Relaxed structures: P-31m Ta2N(10-10) on Pm-3m FeNi3(110)

2 cells of Ta2N(10-10) on 3 of FeNi3(110), with [0001] along [1-10]; the film is strained by +0.7% and −0.4% in the plane and −0.1% along its normal. The learned potential PET-MAD placed the film on the substrate, for up to three pairs of terminations. DFT then relaxed up to 6 Å on each side of the interface, with the rest of the substrate held and the rest of the film rigid, and the same atoms of each slab alone.

The interface (15 Fe, 18 N, 45 Ni and 36 Ta atoms), relaxed in r2SCAN+rVV10:
114
Lattice="0 4.9563 0 -10.5138 0 0 0 0 38.4" pbc="T T F"
Ni -8.761 1.239 6.639
Ni -5.257 1.239 6.639
Ni -1.752 1.239 6.639
Ni -8.761 3.717 6.639
Ni -5.257 3.717 6.639
Ni -1.752 3.717 6.639
Fe -7.009 0 7.878
Fe -3.505 0 7.878
Fe 0 0 7.878
Ni -7.009 2.478 7.878
Ni -3.505 2.478 7.878
Ni 0 2.478 7.878
Ni -8.761 1.239 9.117
Ni -5.257 1.239 9.117
Ni -1.752 1.239 9.117
Ni -8.761 3.717 9.117
Ni -5.257 3.717 9.117
Ni -1.752 3.717 9.117
Ni -7.009 0 10.356
Ni -3.505 0 10.356
Ni 0 0 10.356
Fe -7.009 2.478 10.356
Fe -3.505 2.478 10.356
Fe 0 2.478 10.356
Ni -8.761 1.239 11.595
Ni -5.257 1.239 11.595
Ni -1.752 1.239 11.595
Ni -8.761 3.717 11.595
Ni -5.257 3.717 11.595
Ni -1.752 3.717 11.595
Fe -10.498 0 12.821
Fe -7.008 0 12.833
Ni -10.499 2.479 12.833
Ni -3.521 2.476 12.834
Fe -3.521 4.955 12.824
Ni -7.007 2.478 12.85
Ni -1.753 1.237 14.035
Ni -1.757 3.718 14.034
Ni -8.728 1.238 14.084
Ni -5.284 1.239 14.092
Ni -8.729 3.714 14.088
Ni -5.285 3.717 14.087
Ni -10.488 4.953 15.241
Ni -3.531 0.001 15.259
Fe -10.473 2.466 15.297
Fe -3.549 2.487 15.305
Ni -7.005 4.955 15.344
Fe -7 2.476 15.43
Ni -1.785 1.261 16.446
Ni -1.716 3.687 16.442
Ni -8.752 1.238 16.639
Ni -8.785 3.711 16.644
Ni -5.226 1.237 16.669
Ni -5.263 3.72 16.661
Fe -0.098 0.082 17.589
Fe -3.377 4.854 17.622
Fe -7.021 0.001 17.722
Ni -0.07 2.437 17.755
Ni -3.428 2.51 17.765
Ni -7.016 2.475 17.974
Ta -8.809 1.143 19.501
Ta -5.268 3.812 19.503
N -1.793 0 19.74
Ta -0.068 3.853 19.749
N -7.041 4.954 19.663
Ta -3.513 1.105 19.763
Ta -6.191 1.283 21.046
N -9.643 2.453 21.038
N -4.447 2.505 21.047
Ta -7.897 3.672 21.044
Ta -0.909 1.286 21.112
Ta -2.664 3.667 21.115
Ta -8.794 1.248 22.596
Ta -5.294 3.707 22.599
N -7.044 4.954 22.599
Ta -3.537 1.273 22.659
Ta -0.036 3.68 22.655
N -1.786 4.955 22.651
N -9.663 0.003 24.143
Ta -6.172 1.255 24.137
Ta -7.915 3.698 24.136
N -4.424 4.949 24.146
Ta -0.903 1.249 24.165
Ta -2.668 3.705 24.166
Ta -8.788 1.252 25.672
Ta -3.531 1.252 25.672
N -7.042 2.478 25.673
N -1.785 2.478 25.673
Ta -5.299 3.701 25.675
Ta -0.042 3.701 25.675
Ta -6.175 1.246 27.192
Ta -0.918 1.246 27.192
Ta -7.913 3.704 27.19
Ta -2.656 3.704 27.19
N -9.672 4.953 27.195
N -4.415 4.953 27.195
Ta -8.814 1.254 28.719
Ta -3.557 1.254 28.719
Ta -5.276 3.697 28.717
Ta -0.019 3.697 28.717
N -7.044 4.955 28.719
N -1.787 4.955 28.719
Ta -6.145 1.26 30.245
Ta -0.888 1.26 30.245
Ta -7.939 3.689 30.239
Ta -2.682 3.689 30.239
N -9.669 2.477 30.315
N -4.412 2.477 30.315
Ta -8.747 1.038 31.622
Ta -3.49 1.038 31.622
Ta -5.338 3.915 31.614
Ta -0.081 3.915 31.614
N -7.046 4.949 31.763
N -1.79 4.949 31.763

The strained slab of P-31m Ta2N(10-10) alone (18 N and 36 Ta atoms), relaxed in r2SCAN+rVV10:
54
Lattice="0 4.9563 0 -10.5138 0 0 0 0 25.6" pbc="T T F"
N -7.041 4.955 6.747
N -1.784 4.955 6.747
Ta -8.715 1.072 6.864
Ta -3.458 1.072 6.864
Ta -5.367 3.881 6.864
Ta -0.11 3.881 6.864
N -4.412 2.477 8.15
Ta -6.154 1.265 8.201
Ta -0.897 1.265 8.201
N -9.669 2.477 8.15
Ta -7.927 3.688 8.201
Ta -2.67 3.688 8.201
Ta -8.804 1.25 9.73
Ta -3.547 1.249 9.73
Ta -5.277 3.705 9.73
Ta -0.02 3.705 9.731
N -7.04 4.955 9.764
N -1.784 4.955 9.764
Ta -6.168 1.254 11.269
Ta -0.911 1.254 11.269
Ta -7.913 3.701 11.268
Ta -2.656 3.701 11.268
N -9.669 4.955 11.276
N -4.412 4.955 11.276
Ta -8.785 1.253 12.798
Ta -3.528 1.253 12.798
N -7.039 2.479 12.8
N -1.782 2.479 12.8
Ta -5.296 3.702 12.802
Ta -0.04 3.702 12.802
Ta -6.172 1.247 14.318
Ta -0.915 1.247 14.318
Ta -7.91 3.705 14.316
Ta -2.653 3.705 14.316
N -9.669 4.954 14.322
N -4.412 4.954 14.322
Ta -8.812 1.255 15.845
Ta -3.555 1.255 15.845
Ta -5.273 3.698 15.843
Ta -0.016 3.698 15.843
N -7.041 4.956 15.845
N -1.784 4.956 15.845
Ta -6.143 1.261 17.371
Ta -0.886 1.261 17.371
N -9.666 2.478 17.441
N -4.409 2.478 17.441
Ta -7.936 3.69 17.365
Ta -2.679 3.69 17.365
Ta -8.744 1.038 18.748
Ta -3.487 1.038 18.748
Ta -5.336 3.916 18.74
Ta -0.079 3.916 18.74
N -7.044 4.95 18.889
N -1.787 4.95 18.889

The interface (15 Fe, 18 N, 45 Ni and 36 Ta atoms), relaxed in r2SCAN+rVV10:
114
Lattice="0 4.9563 0 -10.5138 0 0 0 0 38.4" pbc="T T F"
Ni -7.009 0 6.608
Ni -3.505 0 6.608
Ni 0 0 6.608
Fe -7.009 2.478 6.608
Fe -3.505 2.478 6.608
Fe 0 2.478 6.608
Ni -8.761 1.239 7.847
Ni -5.257 1.239 7.847
Ni -1.752 1.239 7.847
Ni -8.761 3.717 7.847
Ni -5.257 3.717 7.847
Ni -1.752 3.717 7.847
Fe -7.009 0 9.086
Fe -3.505 0 9.086
Fe 0 0 9.086
Ni -7.009 2.478 9.086
Ni -3.505 2.478 9.086
Ni 0 2.478 9.086
Ni -8.761 1.239 10.325
Ni -5.257 1.239 10.325
Ni -1.752 1.239 10.325
Ni -8.761 3.717 10.325
Ni -5.257 3.717 10.325
Ni -1.752 3.717 10.325
Ni -7.009 0 11.565
Ni -3.505 0 11.565
Ni 0 0 11.565
Fe -7.009 2.478 11.565
Fe -3.505 2.478 11.565
Fe 0 2.478 11.565
Ni -8.755 1.239 12.805
Ni -5.262 1.239 12.819
Ni -1.762 1.238 12.8
Ni -8.753 3.716 12.795
Ni -5.262 3.718 12.81
Ni -1.763 3.718 12.794
Ni -3.529 2.481 14.048
Ni -0.001 2.478 14.035
Fe -10.508 0.001 14.055
Fe -7.002 0.002 14.066
Fe -3.53 0.007 14.072
Ni -7.002 2.473 14.062
Ni -8.741 3.711 15.241
Ni -1.773 3.724 15.231
Ni -8.747 1.24 15.28
Ni -5.278 1.246 15.346
Ni -1.769 1.251 15.255
Ni -5.28 3.718 15.315
Ni -3.509 0.007 16.534
Fe 0 2.466 16.525
Ni -0.047 4.954 16.477
Ni -6.979 0.027 16.585
Fe -3.549 2.456 16.559
Fe -7.009 2.462 16.686
Ni -1.806 3.63 17.614
Ni -8.768 3.809 17.601
Ni -8.824 1.187 17.716
Ni -1.785 1.254 17.715
Ni -5.239 3.735 17.736
Ni -5.221 1.222 17.923
Ta -7.087 4.833 19.43
Ta -3.546 2.62 19.492
N -5.32 3.722 19.634
Ta -8.883 2.623 19.679
Ta -1.773 4.836 19.711
N -0.077 3.724 19.794
Ta -4.47 0.057 21.019
N -7.931 1.231 20.992
N -2.724 1.264 21.02
Ta -6.195 2.445 21.016
Ta -9.699 0.064 21.108
Ta -0.948 2.429 21.121
Ta -7.083 0.023 22.565
Ta -1.826 0.042 22.643
Ta -8.839 2.454 22.639
Ta -3.586 2.476 22.576
N -5.336 3.728 22.575
N -0.073 3.729 22.641
Ta -4.467 0.026 24.117
Ta -6.206 2.473 24.116
N -7.953 3.734 24.124
N -2.717 3.722 24.129
Ta -9.706 0.022 24.152
Ta -0.961 2.479 24.155
Ta -7.079 0.026 25.654
Ta -1.822 0.026 25.654
N -5.333 1.251 25.655
N -0.076 1.251 25.655
Ta -8.848 2.474 25.658
Ta -3.591 2.474 25.658
Ta -9.724 0.02 27.174
Ta -4.467 0.02 27.174
Ta -6.204 2.477 27.172
Ta -0.947 2.477 27.172
N -7.963 3.727 27.178
N -2.707 3.727 27.178
Ta -7.106 0.028 28.701
Ta -1.849 0.028 28.701
Ta -8.824 2.47 28.699
Ta -3.567 2.47 28.699
N -5.335 3.728 28.701
N -0.079 3.728 28.701
Ta -9.694 0.033 30.227
Ta -4.437 0.033 30.227
Ta -6.23 2.462 30.221
Ta -0.973 2.462 30.221
N -7.96 1.25 30.297
N -2.704 1.25 30.297
Ta -8.887 2.689 31.596
Ta -3.63 2.689 31.596
Ta -7.039 4.767 31.604
Ta -1.782 4.767 31.604
N -5.338 3.723 31.745
N -0.081 3.723 31.745
